Relaxed structures: Fm-3m Pt(111) on P6/mmm ZrB2(11-20)

12 cells of Pt(111) on 4 of ZrB2(11-20), with [10-1] along [1-100]; the film is strained by −1.5% and −1.9% in the plane and +2.5% along its normal. The learned potential PET-MAD placed the film on the substrate, for up to three pairs of terminations. DFT then relaxed up to 6 Å on each side of the interface, with the rest of the substrate held and the rest of the film rigid, and the same atoms of each slab alone.

The interface (B64Pt72Zr32), relaxed in r2SCAN+rVV10:
168
Lattice="0 5.4812 0 -14.1885 0 0 0 0 38.4" pbc="T T F"
Zr -10.642 2.74 6.721
Zr -7.094 2.74 6.721
Zr -3.547 2.74 6.721
Zr 0 2.74 6.721
B -12.416 0.854 6.855
B -8.869 0.854 6.855
B -5.322 0.854 6.855
B -1.774 0.854 6.855
B -12.414 4.626 6.854
B -8.867 4.626 6.854
B -5.32 4.626 6.854
B -1.773 4.626 6.854
Zr -10.64 0 8.332
Zr -7.093 0 8.332
Zr -3.546 0 8.332
Zr 0.001 0 8.332
B -12.415 1.834 8.318
B -8.868 1.834 8.318
B -5.32 1.834 8.318
B -1.773 1.834 8.318
B -12.413 3.645 8.319
B -8.866 3.645 8.319
B -5.319 3.645 8.319
B -1.772 3.645 8.319
B -12.415 0.915 9.928
B -8.868 0.915 9.928
B -5.321 0.915 9.928
B -1.774 0.915 9.928
Zr -10.641 2.741 9.908
Zr -7.094 2.741 9.908
Zr -3.547 2.741 9.908
Zr 0 2.741 9.908
B -12.414 4.567 9.927
B -8.867 4.567 9.927
B -5.32 4.567 9.927
B -1.773 4.567 9.927
Zr -10.641 0 11.499
Zr -7.094 0 11.499
Zr -3.547 0 11.499
Zr 0 0 11.499
B -12.415 1.827 11.499
B -8.868 1.827 11.499
B -5.321 1.827 11.499
B -1.774 1.827 11.499
B -12.415 3.654 11.499
B -8.868 3.654 11.499
B -5.321 3.654 11.499
B -1.774 3.654 11.499
B -12.419 0.909 13.078
B -8.862 0.909 13.079
B -5.325 0.914 13.079
B -1.768 0.914 13.079
Zr -10.641 2.738 13.072
Zr -7.093 2.741 13.079
Zr -3.547 2.743 13.072
Zr 0.001 2.74 13.079
B -12.419 4.567 13.079
B -8.862 4.567 13.079
B -5.325 4.572 13.078
B -1.768 4.572 13.079
Zr -7.093 0 14.669
Zr -3.545 0.01 14.653
Zr 0.001 0 14.669
B -12.418 1.821 14.66
B -8.862 1.822 14.661
B -5.327 1.834 14.661
B -1.764 1.834 14.662
B -12.421 3.646 14.661
B -8.858 3.647 14.662
B -5.324 3.66 14.66
B -1.768 3.659 14.661
Zr -10.639 5.471 14.653
Zr -10.638 2.732 16.147
Zr -3.544 2.749 16.147
B -12.409 0.889 16.265
B -8.869 0.889 16.268
B -5.318 0.91 16.282
B -1.773 0.909 16.282
Zr -14.186 2.739 16.259
Zr -7.091 2.742 16.259
B -12.413 4.571 16.282
B -8.867 4.572 16.282
B -5.314 4.592 16.265
B -1.775 4.592 16.268
B -12.426 1.835 17.784
B -8.856 1.837 17.789
B -5.36 1.897 17.791
B -1.726 1.894 17.788
B -12.454 3.584 17.791
B -8.82 3.587 17.788
B -5.331 3.646 17.785
B -1.762 3.644 17.789
Zr -10.645 0.01 17.859
Zr -7.095 0.001 17.886
Zr -3.551 5.471 17.859
Zr -0.001 5.479 17.886
Pt -10.631 2.748 18.845
Pt -3.537 2.732 18.845
Pt -8.6 1.133 19.87
Pt -12.637 1.152 19.874
Pt -5.936 1.622 19.878
Pt -1.128 1.653 19.887
Pt -8.223 3.827 19.887
Pt -13.031 3.858 19.878
Pt -5.544 4.328 19.874
Pt -1.505 4.347 19.87
Pt -3.533 0.529 20.451
Pt -10.627 4.949 20.451
Pt -7.367 2.1 22.225
Pt -0.273 3.374 22.224
Pt -0.262 0.648 22.262
Pt -7.356 4.826 22.264
Pt -2.618 2.031 22.442
Pt -12.092 2.07 22.375
Pt -9.713 3.444 22.441
Pt -4.998 3.404 22.374
Pt -5.067 0.671 22.509
Pt -9.7 0.766 22.481
Pt -2.606 4.709 22.48
Pt -12.161 4.803 22.509
Pt -6.584 0.697 24.726
Pt -1.819 0.672 24.749
Pt -13.662 2.041 24.696
Pt -8.907 2.07 24.727
Pt -6.567 3.434 24.696
Pt -1.813 3.406 24.726
Pt -13.678 4.779 24.726
Pt -8.913 4.803 24.749
Pt -11.297 0.685 24.774
Pt -4.199 2.062 24.762
Pt -11.293 3.413 24.762
Pt -4.203 4.79 24.773
Pt -12.84 0.683 27.056
Pt -8.111 0.683 27.056
Pt -3.381 0.683 27.056
Pt -10.476 2.053 27.056
Pt -5.746 2.053 27.056
Pt -1.016 2.053 27.056
Pt -12.84 3.423 27.056
Pt -8.111 3.423 27.056
Pt -3.381 3.423 27.056
Pt -10.476 4.794 27.056
Pt -5.746 4.794 27.056
Pt -1.016 4.794 27.056
Pt -9.686 0.682 29.365
Pt -4.957 0.682 29.365
Pt -0.227 0.682 29.365
Pt -12.051 2.053 29.365
Pt -7.322 2.053 29.365
Pt -2.592 2.053 29.365
Pt -9.686 3.423 29.365
Pt -4.957 3.423 29.365
Pt -0.227 3.423 29.365
Pt -12.051 4.793 29.365
Pt -7.322 4.793 29.365
Pt -2.592 4.793 29.365
Pt -11.262 0.685 31.714
Pt -6.533 0.685 31.714
Pt -1.803 0.685 31.714
Pt -13.627 2.056 31.714
Pt -8.898 2.056 31.714
Pt -4.168 2.056 31.714
Pt -11.262 3.426 31.714
Pt -6.533 3.426 31.714
Pt -1.803 3.426 31.714
Pt -13.627 4.796 31.714
Pt -8.898 4.796 31.714
Pt -4.168 4.796 31.714

The strained slab of Fm-3m Pt(111) alone (Pt72), relaxed in r2SCAN+rVV10:
72
Lattice="0 5.4812 0 -14.1885 0 0 0 0 25.6" pbc="T T F"
Pt -12.981 0.618 7.01
Pt -8.252 0.618 7.01
Pt -3.522 0.619 7.01
Pt -10.616 1.988 7.009
Pt -5.887 1.989 7.01
Pt -1.157 1.988 7.01
Pt -12.981 3.359 7.01
Pt -8.252 3.359 7.01
Pt -3.522 3.359 7.01
Pt -10.616 4.729 7.009
Pt -5.887 4.73 7.01
Pt -1.157 4.729 7.01
Pt -9.78 0.645 9.34
Pt -5.051 0.646 9.34
Pt -0.321 0.646 9.34
Pt -12.145 2.016 9.339
Pt -7.416 2.016 9.34
Pt -2.686 2.017 9.34
Pt -9.78 3.386 9.34
Pt -5.051 3.387 9.34
Pt -0.321 3.387 9.34
Pt -12.145 4.756 9.339
Pt -7.415 4.756 9.34
Pt -2.686 4.757 9.34
Pt -11.301 0.674 11.649
Pt -6.572 0.674 11.65
Pt -1.842 0.675 11.65
Pt -13.666 2.045 11.65
Pt -8.936 2.044 11.65
Pt -4.207 2.045 11.65
Pt -11.301 3.415 11.649
Pt -6.572 3.415 11.65
Pt -1.842 3.415 11.65
Pt -13.665 4.786 11.649
Pt -8.936 4.785 11.65
Pt -4.207 4.785 11.649
Pt -12.855 0.69 13.953
Pt -8.125 0.69 13.953
Pt -3.396 0.69 13.953
Pt -10.49 2.06 13.953
Pt -5.761 2.06 13.953
Pt -1.031 2.06 13.953
Pt -12.855 3.43 13.953
Pt -8.125 3.43 13.953
Pt -3.396 3.43 13.953
Pt -10.49 4.801 13.953
Pt -5.761 4.801 13.953
Pt -1.031 4.801 13.953
Pt -9.701 0.69 16.262
Pt -4.971 0.69 16.262
Pt -0.242 0.69 16.262
Pt -12.066 2.06 16.262
Pt -7.336 2.06 16.262
Pt -2.607 2.06 16.262
Pt -9.701 3.43 16.262
Pt -4.971 3.43 16.262
Pt -0.242 3.43 16.262
Pt -12.066 4.801 16.262
Pt -7.336 4.801 16.262
Pt -2.607 4.801 16.262
Pt -11.277 0.693 18.612
Pt -6.547 0.693 18.612
Pt -1.818 0.693 18.612
Pt -13.642 2.063 18.612
Pt -8.912 2.063 18.612
Pt -4.183 2.063 18.612
Pt -11.277 3.433 18.612
Pt -6.547 3.433 18.612
Pt -1.818 3.433 18.612
Pt -13.642 4.803 18.612
Pt -8.912 4.803 18.612
Pt -4.183 4.803 18.612
